Relaxed structures from a DFT study of an ordered alloy with Ge on 1 of 32 Si sites in Si (Fd-3m); neutral Si31Ge cell of symmetry I-43m, in shear on (111) along [11-2]

They can include metastable forms, forms that only their symmetry keeps from distorting, and reference structures, such as a clean host or a free molecule. Many lattices were held, and may come from another functional.

The crystal with its guest (Si31Ge), relaxed in r2SCAN with the lattice free:
{"group": "I-43m", "cell": {"a": 10.893}, "sites": [["Ge", "2a", 0, 0, 0], ["Si", "6b", 0, 0, 0.5], ["Si", "8c", 0.1268, 0.1268, 0.8732], ["Si", "24g", 0.0001, 0.2505, 0.7495], ["Si", "24g", 0.1247, 0.1247, 0.375]]}

The crystal with its guest (Si31Ge), relaxed in r2SCAN with its shear strain held at 1.4% and its other strains free:
{"group": "Cm", "cell": {"a": 10.81, "b": 15.428, "c": 9.433, "beta": 124.76}, "sites": [["Ge", "2a", 0.0003, 0, 0.0002], ["Si", "2a", 0.0001, 0.5, 0.7504], ["Si", "2a", 0.0002, 0.5, 0.0002], ["Si", "2a", 0.2495, 0.5, 0.2492], ["Si", "2a", 0.2498, 0.5, 0.4992], ["Si", "2a", 0.2508, 0, 0.5012], ["Si", "2a", 0.2535, 0, 0.2535], ["Si", "2a", 0.4998, 0.5, 0.7461], ["Si", "4b", 0.0001, 0.2505, 0.0002], ["Si", "4b", 0.1246, 0.3747, 0.7498], ["Si", "4b", 0.1249, 0.1251, 0.4995], ["Si", "4b", 0.1252, 0.3749, 0.5001], ["Si", "4b", 0.1254, 0.1252, 0.7496], ["Si", "4b", 0.2496, 0.2499, 0.2501], ["Si", "4b", 0.2502, 0.25, 0.5002], ["Si", "4b", 0.3729, 0.3732, 0.9998], ["Si", "4b", 0.3747, 0.1247, 0.9998], ["Si", "4b", 0.3749, 0.3747, 0.2505], ["Si", "4b", 0.376, 0.1252, 0.2507], ["Si", "4b", 0.4994, 0.2502, 0.7496]]}

The crystal with its guest (Si31Ge), relaxed in r2SCAN with its shear strain held at 3.5% and its other strains free:
{"group": "Cm", "cell": {"a": 10.687, "b": 15.457, "c": 9.44, "beta": 124.05}, "sites": [["Ge", "2a", 0.0008, 0, 0.0004], ["Si", "2a", 0.0006, 0.5, 0.0003], ["Si", "2a", 0.2492, 0.5, 0.2491], ["Si", "2a", 0.2501, 0.5, 0.4993], ["Si", "2a", 0.2511, 0, 0.5014], ["Si", "2a", 0.2532, 0, 0.2534], ["Si", "2a", 0.4995, 0.5, 0.746], ["Si", "2a", 0.4998, 0, 0.7503], ["Si", "4b", 0.0004, 0.2505, 0.0003], ["Si", "4b", 0.1245, 0.1251, 0.4994], ["Si", "4b", 0.1249, 0.3749, 0.5], ["Si", "4b", 0.1249, 0.3747, 0.75], ["Si", "4b", 0.1257, 0.1252, 0.7498], ["Si", "4b", 0.2493, 0.2499, 0.2499], ["Si", "4b", 0.2506, 0.25, 0.5003], ["Si", "4b", 0.3726, 0.3732, 0.9997], ["Si", "4b", 0.3744, 0.1247, 0.9997], ["Si", "4b", 0.3753, 0.3747, 0.2507], ["Si", "4b", 0.3763, 0.1252, 0.2509], ["Si", "4b", 0.499, 0.2501, 0.7494]]}

The crystal with its guest (Si31Ge), relaxed in r2SCAN with its shear strain held at 7% and its other strains free:
{"group": "Cm", "cell": {"a": 10.477, "b": 15.513, "c": 9.463, "beta": 122.92}, "sites": [["Ge", "2a", 0.0015, 0, 0.0006], ["Si", "2a", 0.001, 0.5, 0.0005], ["Si", "2a", 0.2487, 0.5, 0.2489], ["Si", "2a", 0.2506, 0.5, 0.4994], ["Si", "2a", 0.2516, 0, 0.5016], ["Si", "2a", 0.2529, 0, 0.2534], ["Si", "2a", 0.499, 0.5, 0.7458], ["Si", "2a", 0.4993, 0, 0.7501], ["Si", "4b", 0.0009, 0.2505, 0.0005], ["Si", "4b", 0.124, 0.1252, 0.4992], ["Si", "4b", 0.1243, 0.3748, 0.4998], ["Si", "4b", 0.1255, 0.3748, 0.7502], ["Si", "4b", 0.1262, 0.1252, 0.7499], ["Si", "4b", 0.2488, 0.2499, 0.2498], ["Si", "4b", 0.2511, 0.25, 0.5005], ["Si", "4b", 0.3721, 0.3732, 0.9995], ["Si", "4b", 0.3739, 0.1247, 0.9995], ["Si", "4b", 0.3757, 0.3748, 0.2507], ["Si", "4b", 0.3768, 0.1252, 0.251], ["Si", "4b", 0.4985, 0.2501, 0.7493]]}

The crystal with its guest (Si31Ge), relaxed in r2SCAN with its shear strain held at 10.5% and its other strains free:
{"group": "Cm", "cell": {"a": 10.263, "b": 15.569, "c": 9.498, "beta": 121.86}, "sites": [["Ge", "2a", 0.0021, 0, 0.0009], ["Si", "2a", 0.0016, 0.5, 0.0006], ["Si", "2a", 0.2482, 0.5, 0.2488], ["Si", "2a", 0.2511, 0.5, 0.4994], ["Si", "2a", 0.2522, 0, 0.5018], ["Si", "2a", 0.2525, 0, 0.2534], ["Si", "2a", 0.4985, 0.5, 0.7457], ["Si", "2a", 0.4988, 0, 0.7501], ["Si", "4b", 0.0014, 0.2505, 0.0005], ["Si", "4b", 0.1235, 0.1251, 0.4991], ["Si", "4b", 0.1238, 0.3748, 0.4997], ["Si", "4b", 0.126, 0.3748, 0.7503], ["Si", "4b", 0.1267, 0.1252, 0.75], ["Si", "4b", 0.2482, 0.2499, 0.2497], ["Si", "4b", 0.2516, 0.25, 0.5006], ["Si", "4b", 0.3715, 0.3732, 0.9994], ["Si", "4b", 0.3733, 0.1247, 0.9994], ["Si", "4b", 0.3762, 0.3748, 0.2508], ["Si", "4b", 0.3773, 0.1253, 0.2511], ["Si", "4b", 0.498, 0.2501, 0.7492]]}

The crystal with its guest (Si31Ge), relaxed in r2SCAN with its shear strain held at 14% and its other strains free:
{"group": "Cm", "cell": {"a": 10.046, "b": 15.622, "c": 9.541, "beta": 120.88}, "sites": [["Ge", "2a", 0.0026, 0, 0.0008], ["Si", "2a", 0.0021, 0.5, 0.0007], ["Si", "2a", 0.2476, 0.5, 0.2486], ["Si", "2a", 0.2516, 0.5, 0.4993], ["Si", "2a", 0.2519, 0, 0.2533], ["Si", "2a", 0.2529, 0, 0.502], ["Si", "2a", 0.4979, 0.5, 0.7455], ["Si", "2a", 0.4983, 0, 0.7502], ["Si", "4b", 0.0021, 0.2506, 0.0006], ["Si", "4b", 0.1229, 0.1251, 0.4991], ["Si", "4b", 0.1232, 0.3748, 0.4996], ["Si", "4b", 0.1266, 0.3748, 0.7503], ["Si", "4b", 0.1273, 0.1252, 0.75], ["Si", "4b", 0.2476, 0.2499, 0.2496], ["Si", "4b", 0.2523, 0.25, 0.5006], ["Si", "4b", 0.3708, 0.3731, 0.9993], ["Si", "4b", 0.3726, 0.1247, 0.9994], ["Si", "4b", 0.3768, 0.3747, 0.2508], ["Si", "4b", 0.3779, 0.1253, 0.2511], ["Si", "4b", 0.4975, 0.2501, 0.7493]]}

The crystal with its guest (Si31Ge), relaxed in r2SCAN with its shear strain held at 17.5% and its other strains free:
{"group": "Cm", "cell": {"a": 9.824, "b": 15.684, "c": 9.59, "beta": 119.96}, "sites": [["Ge", "2a", 0.0033, 0, 0.0008], ["Si", "2a", 0.0026, 0.5, 0.0006], ["Si", "2a", 0.2469, 0.5, 0.2485], ["Si", "2a", 0.2515, 0, 0.2536], ["Si", "2a", 0.2521, 0.5, 0.4991], ["Si", "2a", 0.2536, 0, 0.5021], ["Si", "2a", 0.4973, 0.5, 0.7453], ["Si", "2a", 0.4978, 0, 0.7503], ["Si", "4b", 0.0027, 0.2506, 0.0006], ["Si", "4b", 0.1223, 0.1251, 0.4991], ["Si", "4b", 0.1226, 0.3748, 0.4996], ["Si", "4b", 0.1273, 0.3748, 0.7503], ["Si", "4b", 0.1279, 0.1253, 0.7501], ["Si", "4b", 0.247, 0.2499, 0.2496], ["Si", "4b", 0.2529, 0.25, 0.5006], ["Si", "4b", 0.3702, 0.3731, 0.9994], ["Si", "4b", 0.372, 0.1247, 0.9994], ["Si", "4b", 0.3775, 0.3748, 0.2508], ["Si", "4b", 0.3785, 0.1253, 0.251], ["Si", "4b", 0.4968, 0.2501, 0.7493]]}

The crystal with its guest (Si31Ge), relaxed in r2SCAN with its shear strain held at 21% and its other strains free:
{"group": "Cm", "cell": {"a": 9.6, "b": 15.737, "c": 9.645, "beta": 119.11}, "sites": [["Ge", "2a", 0.4957, 0.5, 0.9992], ["Si", "2a", 0.0028, 0.5, 0.2495], ["Si", "2a", 0.0035, 0, 0.255], ["Si", "2a", 0.2457, 0.5, 0.4977], ["Si", "2a", 0.2474, 0, 0.5013], ["Si", "2a", 0.2489, 0.5, 0.746], ["Si", "2a", 0.2539, 0, 0.7516], ["Si", "2a", 0.4968, 0, 0.9996], ["Si", "4b", 0.0039, 0.25, 0.2506], ["Si", "4b", 0.1209, 0.3746, 0.7491], ["Si", "4b", 0.1218, 0.1252, 0.7492], ["Si", "4b", 0.1289, 0.3754, 0.0006], ["Si", "4b", 0.1306, 0.127, 0.0005], ["Si", "4b", 0.2463, 0.25, 0.4994], ["Si", "4b", 0.2538, 0.25, 0.7504], ["Si", "4b", 0.3714, 0.3747, 0.2499], ["Si", "4b", 0.372, 0.1252, 0.2498], ["Si", "4b", 0.3782, 0.1252, 0.5003], ["Si", "4b", 0.3784, 0.3749, 0.5008], ["Si", "4b", 0.4966, 0.2493, 0.9995]]}

The crystal with its guest (Si31Ge), relaxed in r2SCAN with its shear strain held at 24.5% and its other strains free:
{"group": "Cm", "cell": {"a": 9.379, "b": 15.774, "c": 9.709, "beta": 118.32}, "sites": [["Ge", "2a", 0.4946, 0.5, 0.9994], ["Si", "2a", 0.0036, 0.5, 0.2492], ["Si", "2a", 0.0044, 0, 0.2553], ["Si", "2a", 0.2447, 0.5, 0.4975], ["Si", "2a", 0.2468, 0, 0.5015], ["Si", "2a", 0.2496, 0.5, 0.7455], ["Si", "2a", 0.2547, 0, 0.7515], ["Si", "2a", 0.4959, 0, 0.9996], ["Si", "4b", 0.0049, 0.25, 0.2505], ["Si", "4b", 0.1201, 0.3746, 0.7492], ["Si", "4b", 0.1209, 0.1251, 0.7494], ["Si", "4b", 0.1298, 0.3754, 0.0004], ["Si", "4b", 0.1314, 0.1271, 0.0005], ["Si", "4b", 0.2454, 0.25, 0.4995], ["Si", "4b", 0.2547, 0.25, 0.7503], ["Si", "4b", 0.3705, 0.3746, 0.2499], ["Si", "4b", 0.3711, 0.1251, 0.2498], ["Si", "4b", 0.3791, 0.1252, 0.5002], ["Si", "4b", 0.3794, 0.3748, 0.5008], ["Si", "4b", 0.4956, 0.2491, 0.9996]]}

The crystal with its guest (Si31Ge), relaxed in r2SCAN with its shear strain held at 28% and its other strains free:
{"group": "Cm", "cell": {"a": 9.156, "b": 15.824, "c": 9.772, "beta": 117.56}, "sites": [["Ge", "2a", 0.4939, 0.5, 0.9997], ["Si", "2a", 0.0043, 0.5, 0.2491], ["Si", "2a", 0.0058, 0, 0.2557], ["Si", "2a", 0.2439, 0.5, 0.4975], ["Si", "2a", 0.2462, 0, 0.5019], ["Si", "2a", 0.2504, 0.5, 0.7451], ["Si", "2a", 0.2556, 0, 0.7515], ["Si", "2a", 0.495, 0, 0.9998], ["Si", "4b", 0.0058, 0.25, 0.2504], ["Si", "4b", 0.1193, 0.3746, 0.7496], ["Si", "4b", 0.1198, 0.1251, 0.7495], ["Si", "4b", 0.1307, 0.3754, 0.0002], ["Si", "4b", 0.1323, 0.1272, 0.0003], ["Si", "4b", 0.2443, 0.25, 0.4996], ["Si", "4b", 0.2557, 0.25, 0.7501], ["Si", "4b", 0.3695, 0.3746, 0.2498], ["Si", "4b", 0.3699, 0.1251, 0.25], ["Si", "4b", 0.3802, 0.1253, 0.5003], ["Si", "4b", 0.3803, 0.3748, 0.5005], ["Si", "4b", 0.4945, 0.249, 0.9997]]}

The crystal with its guest (Si31Ge), relaxed in r2SCAN with its shear strain held at 31.5% and its other strains free:
{"group": "Cm", "cell": {"a": 8.925, "b": 15.901, "c": 9.835, "beta": 116.87}, "sites": [["Ge", "2a", 0.0066, 0, 0], ["Si", "2a", 0.0058, 0.5, 0.9999], ["Si", "2a", 0.2438, 0.5, 0.2484], ["Si", "2a", 0.2487, 0, 0.2553], ["Si", "2a", 0.2543, 0.5, 0.4973], ["Si", "2a", 0.2571, 0, 0.5028], ["Si", "2a", 0.4932, 0.5, 0.7443], ["Si", "2a", 0.4953, 0, 0.7512], ["Si", "4b", 0.0063, 0.2511, 0.0002], ["Si", "4b", 0.119, 0.3748, 0.4998], ["Si", "4b", 0.1191, 0.1252, 0.5], ["Si", "4b", 0.1309, 0.3748, 0.7497], ["Si", "4b", 0.1312, 0.1254, 0.7501], ["Si", "4b", 0.2435, 0.2501, 0.2502], ["Si", "4b", 0.2565, 0.25, 0.5002], ["Si", "4b", 0.3669, 0.3726, 0], ["Si", "4b", 0.3684, 0.1244, 0.9999], ["Si", "4b", 0.3812, 0.1254, 0.2501], ["Si", "4b", 0.3812, 0.3749, 0.2505], ["Si", "4b", 0.4935, 0.2499, 0.7499]]}

The crystal with its guest (Si31Ge), relaxed in r2SCAN with its shear strain held at 35% and its other strains free:
{"group": "Cm", "cell": {"a": 8.698, "b": 15.96, "c": 9.88, "beta": 115.94}, "sites": [["Ge", "2a", 0.4923, 0.5, 0.9999], ["Si", "2a", 0.0054, 0.5, 0.2485], ["Si", "2a", 0.0085, 0, 0.2563], ["Si", "2a", 0.2415, 0.5, 0.4966], ["Si", "2a", 0.2448, 0, 0.5031], ["Si", "2a", 0.2524, 0.5, 0.7441], ["Si", "2a", 0.257, 0, 0.7517], ["Si", "2a", 0.4929, 0, 0.9998], ["Si", "4b", 0.0077, 0.2502, 0.2502], ["Si", "4b", 0.1172, 0.1251, 0.7493], ["Si", "4b", 0.118, 0.3746, 0.7499], ["Si", "4b", 0.1331, 0.3758, 0.0001], ["Si", "4b", 0.1342, 0.1277, 0.0002], ["Si", "4b", 0.2423, 0.25, 0.4998], ["Si", "4b", 0.2577, 0.2498, 0.7501], ["Si", "4b", 0.3677, 0.1251, 0.2504], ["Si", "4b", 0.3679, 0.3746, 0.2497], ["Si", "4b", 0.382, 0.3748, 0.4998], ["Si", "4b", 0.3823, 0.1252, 0.5005], ["Si", "4b", 0.4925, 0.2485, 0.9998]]}

The crystal with its guest (Si31Ge), relaxed in r2SCAN with its shear strain held at 33.25% and its other strains free:
{"group": "Cm", "cell": {"a": 8.812, "b": 15.93, "c": 9.866, "beta": 116.5}, "sites": [["Ge", "2a", 0.4929, 0.5, 0], ["Si", "2a", 0.005, 0.5, 0.2485], ["Si", "2a", 0.0076, 0, 0.2559], ["Si", "2a", 0.2423, 0.5, 0.4971], ["Si", "2a", 0.2452, 0, 0.503], ["Si", "2a", 0.2518, 0.5, 0.7443], ["Si", "2a", 0.2566, 0, 0.7517], ["Si", "2a", 0.4936, 0, 0], ["Si", "4b", 0.0071, 0.2502, 0.25], ["Si", "4b", 0.118, 0.1251, 0.7495], ["Si", "4b", 0.1185, 0.3746, 0.75], ["Si", "4b", 0.1324, 0.3756, 0], ["Si", "4b", 0.1336, 0.1275, 0], ["Si", "4b", 0.243, 0.25, 0.4999], ["Si", "4b", 0.257, 0.2498, 0.7499], ["Si", "4b", 0.3685, 0.1251, 0.2505], ["Si", "4b", 0.3685, 0.3746, 0.25], ["Si", "4b", 0.3814, 0.3748, 0.4998], ["Si", "4b", 0.3816, 0.1252, 0.5002], ["Si", "4b", 0.4932, 0.2487, 0.9999]]}

The crystal with its guest (Si31Ge), relaxed in r2SCAN with its shear strain held at 34.12% and its other strains free:
{"group": "Cm", "cell": {"a": 8.758, "b": 15.938, "c": 9.876, "beta": 116.24}, "sites": [["Ge", "2a", 0.4925, 0.5, 0.9998], ["Si", "2a", 0.0052, 0.5, 0.2484], ["Si", "2a", 0.0081, 0, 0.256], ["Si", "2a", 0.2418, 0.5, 0.4967], ["Si", "2a", 0.245, 0, 0.5031], ["Si", "2a", 0.2521, 0.5, 0.7441], ["Si", "2a", 0.2568, 0, 0.7517], ["Si", "2a", 0.4932, 0, 0.9999], ["Si", "4b", 0.0075, 0.2502, 0.2501], ["Si", "4b", 0.1175, 0.1251, 0.7494], ["Si", "4b", 0.1182, 0.3746, 0.75], ["Si", "4b", 0.1329, 0.3757, 0.0001], ["Si", "4b", 0.1339, 0.1276, 0.0001], ["Si", "4b", 0.2426, 0.25, 0.5], ["Si", "4b", 0.2574, 0.2498, 0.7501], ["Si", "4b", 0.368, 0.1251, 0.2505], ["Si", "4b", 0.3682, 0.3746, 0.2499], ["Si", "4b", 0.3817, 0.3748, 0.4998], ["Si", "4b", 0.382, 0.1252, 0.5003], ["Si", "4b", 0.4928, 0.2486, 0]]}

The crystal with its guest (Si31Ge), relaxed in r2SCAN with its shear strain held at 42% and its other strains free:
{"group": "Cm", "cell": {"a": 8.268, "b": 16.032, "c": 9.955, "beta": 113.67}, "sites": [["Ge", "2a", 0.489, 0.5, 0.9989], ["Si", "2a", 0.0061, 0.5, 0.248], ["Si", "2a", 0.015, 0, 0.2593], ["Si", "2a", 0.2373, 0.5, 0.4938], ["Si", "2a", 0.2433, 0, 0.5054], ["Si", "2a", 0.2561, 0.5, 0.7424], ["Si", "2a", 0.2592, 0, 0.7539], ["Si", "2a", 0.4896, 0, 0.9996], ["Si", "4b", 0.011, 0.2507, 0.2506], ["Si", "4b", 0.1118, 0.125, 0.7481], ["Si", "4b", 0.1164, 0.3745, 0.75], ["Si", "4b", 0.1369, 0.1288, 0.0008], ["Si", "4b", 0.1377, 0.3764, 0.0007], ["Si", "4b", 0.2386, 0.25, 0.4991], ["Si", "4b", 0.261, 0.2493, 0.7505], ["Si", "4b", 0.3629, 0.1252, 0.2506], ["Si", "4b", 0.366, 0.3747, 0.2484], ["Si", "4b", 0.3849, 0.3748, 0.4993], ["Si", "4b", 0.3862, 0.1253, 0.5021], ["Si", "4b", 0.4886, 0.2472, 0.9991]]}

The crystal with its guest (Si31Ge), relaxed in r2SCAN with its shear strain held at 38.5% and its other strains free:
{"group": "Cm", "cell": {"a": 8.471, "b": 16.024, "c": 9.909, "beta": 114.84}, "sites": [["Ge", "2a", 0.4907, 0.5, 0.9994], ["Si", "2a", 0.0057, 0.5, 0.2482], ["Si", "2a", 0.0109, 0, 0.2574], ["Si", "2a", 0.2397, 0.5, 0.4954], ["Si", "2a", 0.2443, 0, 0.5039], ["Si", "2a", 0.2538, 0.5, 0.7434], ["Si", "2a", 0.2579, 0, 0.7524], ["Si", "2a", 0.4915, 0, 0.9996], ["Si", "4b", 0.0092, 0.2504, 0.2504], ["Si", "4b", 0.1149, 0.125, 0.7488], ["Si", "4b", 0.1174, 0.3745, 0.75], ["Si", "4b", 0.1351, 0.376, 0.0003], ["Si", "4b", 0.1353, 0.1281, 0.0004], ["Si", "4b", 0.2408, 0.25, 0.4996], ["Si", "4b", 0.2592, 0.2495, 0.7504], ["Si", "4b", 0.3658, 0.1251, 0.2504], ["Si", "4b", 0.3671, 0.3746, 0.2493], ["Si", "4b", 0.3831, 0.3747, 0.4997], ["Si", "4b", 0.384, 0.1253, 0.5011], ["Si", "4b", 0.491, 0.2481, 0.9997]]}

The crystal with its guest (Si31Ge), relaxed in PBEsol with the lattice free:
{"group": "I-43m", "cell": {"a": 10.884}, "sites": [["Ge", "2a", 0, 0, 0], ["Si", "6b", 0, 0, 0.5], ["Si", "8c", 0.1268, 0.1268, 0.1268], ["Si", "24g", 0.0001, 0.2505, 0.2505], ["Si", "24g", 0.1247, 0.1247, 0.625]]}

The crystal with its guest (Si31Ge), relaxed in PBEsol with its shear strain held at 1.4% and its other strains free:
{"group": "Cm", "cell": {"a": 10.802, "b": 15.413, "c": 9.427, "beta": 124.77}, "sites": [["Ge", "2a", 0.0003, 0, 0.0002], ["Si", "2a", 0.0001, 0.5, 0.7504], ["Si", "2a", 0.0002, 0.5, 0.0002], ["Si", "2a", 0.2495, 0.5, 0.2493], ["Si", "2a", 0.2498, 0.5, 0.4992], ["Si", "2a", 0.2508, 0, 0.5012], ["Si", "2a", 0.2534, 0, 0.2535], ["Si", "2a", 0.4998, 0.5, 0.7462], ["Si", "4b", 0.0002, 0.2505, 0.0001], ["Si", "4b", 0.1245, 0.3747, 0.7497], ["Si", "4b", 0.1249, 0.1251, 0.4995], ["Si", "4b", 0.1252, 0.3749, 0.5002], ["Si", "4b", 0.1254, 0.1252, 0.7496], ["Si", "4b", 0.2496, 0.2498, 0.2501], ["Si", "4b", 0.2502, 0.25, 0.5002], ["Si", "4b", 0.3729, 0.3732, 0.9999], ["Si", "4b", 0.3747, 0.1247, 0.9998], ["Si", "4b", 0.3749, 0.3747, 0.2505], ["Si", "4b", 0.376, 0.1252, 0.2507], ["Si", "4b", 0.4994, 0.2502, 0.7496]]}

The crystal with its guest (Si31Ge), relaxed in PBEsol with its shear strain held at 3.5% and its other strains free:
{"group": "Cm", "cell": {"a": 10.677, "b": 15.448, "c": 9.434, "beta": 124.06}, "sites": [["Ge", "2a", 0.0007, 0, 0.0004], ["Si", "2a", 0.0006, 0.5, 0.0003], ["Si", "2a", 0.2492, 0.5, 0.2491], ["Si", "2a", 0.2501, 0.5, 0.4993], ["Si", "2a", 0.2511, 0, 0.5014], ["Si", "2a", 0.2532, 0, 0.2534], ["Si", "2a", 0.4995, 0.5, 0.746], ["Si", "2a", 0.4997, 0, 0.7503], ["Si", "4b", 0.0005, 0.2505, 0.0003], ["Si", "4b", 0.1245, 0.1251, 0.4994], ["Si", "4b", 0.1248, 0.3749, 0.5], ["Si", "4b", 0.1249, 0.3747, 0.7499], ["Si", "4b", 0.1258, 0.1252, 0.7498], ["Si", "4b", 0.2492, 0.2499, 0.2499], ["Si", "4b", 0.2506, 0.25, 0.5003], ["Si", "4b", 0.3726, 0.3732, 0.9997], ["Si", "4b", 0.3744, 0.1247, 0.9997], ["Si", "4b", 0.3753, 0.3747, 0.2507], ["Si", "4b", 0.3763, 0.1252, 0.2508], ["Si", "4b", 0.499, 0.2501, 0.7494]]}

The crystal with its guest (Si31Ge), relaxed in PBEsol with its shear strain held at 7% and its other strains free:
{"group": "Cm", "cell": {"a": 10.465, "b": 15.504, "c": 9.455, "beta": 122.93}, "sites": [["Ge", "2a", 0.0014, 0, 0.0007], ["Si", "2a", 0.0011, 0.5, 0.0005], ["Si", "2a", 0.2486, 0.5, 0.2489], ["Si", "2a", 0.2507, 0.5, 0.4994], ["Si", "2a", 0.2518, 0, 0.5017], ["Si", "2a", 0.2527, 0, 0.2532], ["Si", "2a", 0.499, 0.5, 0.7458], ["Si", "2a", 0.4992, 0, 0.7501], ["Si", "4b", 0.001, 0.2505, 0.0005], ["Si", "4b", 0.1239, 0.1251, 0.4991], ["Si", "4b", 0.1243, 0.3749, 0.4998], ["Si", "4b", 0.1255, 0.3747, 0.7502], ["Si", "4b", 0.1263, 0.1252, 0.7499], ["Si", "4b", 0.2486, 0.2499, 0.2497], ["Si", "4b", 0.2512, 0.25, 0.5005], ["Si", "4b", 0.372, 0.3732, 0.9995], ["Si", "4b", 0.3737, 0.1247, 0.9994], ["Si", "4b", 0.3758, 0.3747, 0.2508], ["Si", "4b", 0.3769, 0.1253, 0.251], ["Si", "4b", 0.4985, 0.2501, 0.7493]]}

The crystal with its guest (Si31Ge), relaxed in PBEsol with its shear strain held at 10.5% and its other strains free:
{"group": "Cm", "cell": {"a": 10.248, "b": 15.557, "c": 9.488, "beta": 121.88}, "sites": [["Ge", "2a", 0.0021, 0, 0.0008], ["Si", "2a", 0.0018, 0.5, 0.0007], ["Si", "2a", 0.248, 0.5, 0.2487], ["Si", "2a", 0.2512, 0.5, 0.4995], ["Si", "2a", 0.2522, 0, 0.2532], ["Si", "2a", 0.2524, 0, 0.5019], ["Si", "2a", 0.4984, 0.5, 0.7456], ["Si", "2a", 0.4986, 0, 0.7501], ["Si", "4b", 0.0017, 0.2506, 0.0006], ["Si", "4b", 0.1233, 0.1251, 0.499], ["Si", "4b", 0.1236, 0.3748, 0.4996], ["Si", "4b", 0.1261, 0.3748, 0.7503], ["Si", "4b", 0.1269, 0.1252, 0.7501], ["Si", "4b", 0.248, 0.2499, 0.2496], ["Si", "4b", 0.2519, 0.25, 0.5007], ["Si", "4b", 0.3713, 0.3732, 0.9993], ["Si", "4b", 0.3731, 0.1247, 0.9993], ["Si", "4b", 0.3764, 0.3748, 0.2509], ["Si", "4b", 0.3775, 0.1253, 0.2511], ["Si", "4b", 0.4978, 0.2501, 0.7492]]}

The crystal with its guest (Si31Ge), relaxed in PBEsol with its shear strain held at 14% and its other strains free:
{"group": "Cm", "cell": {"a": 10.025, "b": 15.616, "c": 9.528, "beta": 120.91}, "sites": [["Ge", "2a", 0.0028, 0, 0.0008], ["Si", "2a", 0.0023, 0.5, 0.0007], ["Si", "2a", 0.2473, 0.5, 0.2486], ["Si", "2a", 0.2517, 0, 0.2533], ["Si", "2a", 0.2517, 0.5, 0.4993], ["Si", "2a", 0.2531, 0, 0.502], ["Si", "2a", 0.4978, 0.5, 0.7455], ["Si", "2a", 0.4981, 0, 0.7502], ["Si", "4b", 0.0023, 0.2506, 0.0006], ["Si", "4b", 0.1227, 0.1251, 0.499], ["Si", "4b", 0.123, 0.3748, 0.4996], ["Si", "4b", 0.1268, 0.3748, 0.7503], ["Si", "4b", 0.1276, 0.1253, 0.7501], ["Si", "4b", 0.2474, 0.2499, 0.2496], ["Si", "4b", 0.2525, 0.25, 0.5007], ["Si", "4b", 0.3706, 0.3731, 0.9993], ["Si", "4b", 0.3724, 0.1247, 0.9993], ["Si", "4b", 0.377, 0.3748, 0.2509], ["Si", "4b", 0.3781, 0.1253, 0.2511], ["Si", "4b", 0.4972, 0.2501, 0.7492]]}

The crystal with its guest (Si31Ge), relaxed in PBEsol with its shear strain held at 17.5% and its other strains free:
{"group": "Cm", "cell": {"a": 9.799, "b": 15.67, "c": 9.574, "beta": 119.99}, "sites": [["Ge", "2a", 0.0036, 0, 0.0008], ["Si", "2a", 0.003, 0.5, 0.0006], ["Si", "2a", 0.2465, 0.5, 0.2485], ["Si", "2a", 0.2512, 0, 0.2535], ["Si", "2a", 0.2523, 0.5, 0.4991], ["Si", "2a", 0.2539, 0, 0.5022], ["Si", "2a", 0.497, 0.5, 0.7452], ["Si", "2a", 0.4975, 0, 0.7503], ["Si", "4b", 0.0031, 0.2507, 0.0006], ["Si", "4b", 0.1219, 0.1252, 0.499], ["Si", "4b", 0.1222, 0.3748, 0.4996], ["Si", "4b", 0.1275, 0.3748, 0.7503], ["Si", "4b", 0.1284, 0.1253, 0.7502], ["Si", "4b", 0.2466, 0.2499, 0.2495], ["Si", "4b", 0.2533, 0.25, 0.5007], ["Si", "4b", 0.3698, 0.373, 0.9994], ["Si", "4b", 0.3716, 0.1246, 0.9994], ["Si", "4b", 0.3778, 0.3748, 0.2509], ["Si", "4b", 0.3788, 0.1254, 0.251], ["Si", "4b", 0.4964, 0.2501, 0.7492]]}

The crystal with its guest (Si31Ge), relaxed in PBEsol with its shear strain held at 21% and its other strains free:
{"group": "Cm", "cell": {"a": 9.575, "b": 15.706, "c": 9.628, "beta": 119.13}, "sites": [["Ge", "2a", 0.4954, 0.5, 0.9992], ["Si", "2a", 0.0033, 0.5, 0.2495], ["Si", "2a", 0.004, 0, 0.2551], ["Si", "2a", 0.2451, 0.5, 0.4975], ["Si", "2a", 0.247, 0, 0.5012], ["Si", "2a", 0.2495, 0.5, 0.7462], ["Si", "2a", 0.2544, 0, 0.7517], ["Si", "2a", 0.4961, 0, 0.9994], ["Si", "4b", 0.0046, 0.2499, 0.2507], ["Si", "4b", 0.1203, 0.3746, 0.7491], ["Si", "4b", 0.1212, 0.1252, 0.7491], ["Si", "4b", 0.1294, 0.3754, 0.0006], ["Si", "4b", 0.1312, 0.1271, 0.0007], ["Si", "4b", 0.2457, 0.25, 0.4994], ["Si", "4b", 0.2545, 0.2501, 0.7505], ["Si", "4b", 0.3707, 0.3746, 0.2497], ["Si", "4b", 0.3715, 0.1252, 0.2498], ["Si", "4b", 0.3788, 0.1252, 0.5004], ["Si", "4b", 0.379, 0.3748, 0.5009], ["Si", "4b", 0.4958, 0.2492, 0.9993]]}

The crystal with its guest (Si31Ge), relaxed in PBEsol with its shear strain held at 24.5% and its other strains free:
{"group": "Cm", "cell": {"a": 9.352, "b": 15.744, "c": 9.688, "beta": 118.33}, "sites": [["Ge", "2a", 0.4945, 0.5, 0.9994], ["Si", "2a", 0.0041, 0.5, 0.2493], ["Si", "2a", 0.0051, 0, 0.2551], ["Si", "2a", 0.2441, 0.5, 0.4975], ["Si", "2a", 0.2462, 0, 0.5016], ["Si", "2a", 0.2504, 0.5, 0.7458], ["Si", "2a", 0.2553, 0, 0.7516], ["Si", "2a", 0.4952, 0, 0.9996], ["Si", "4b", 0.0056, 0.2499, 0.2505], ["Si", "4b", 0.1194, 0.3745, 0.7494], ["Si", "4b", 0.1201, 0.1252, 0.7492], ["Si", "4b", 0.1305, 0.3755, 0.0005], ["Si", "4b", 0.1322, 0.1272, 0.0005], ["Si", "4b", 0.2446, 0.25, 0.4996], ["Si", "4b", 0.2555, 0.25, 0.7503], ["Si", "4b", 0.3697, 0.3746, 0.2498], ["Si", "4b", 0.3705, 0.1252, 0.25], ["Si", "4b", 0.3798, 0.1252, 0.5003], ["Si", "4b", 0.3799, 0.3748, 0.5006], ["Si", "4b", 0.4948, 0.2491, 0.9995]]}
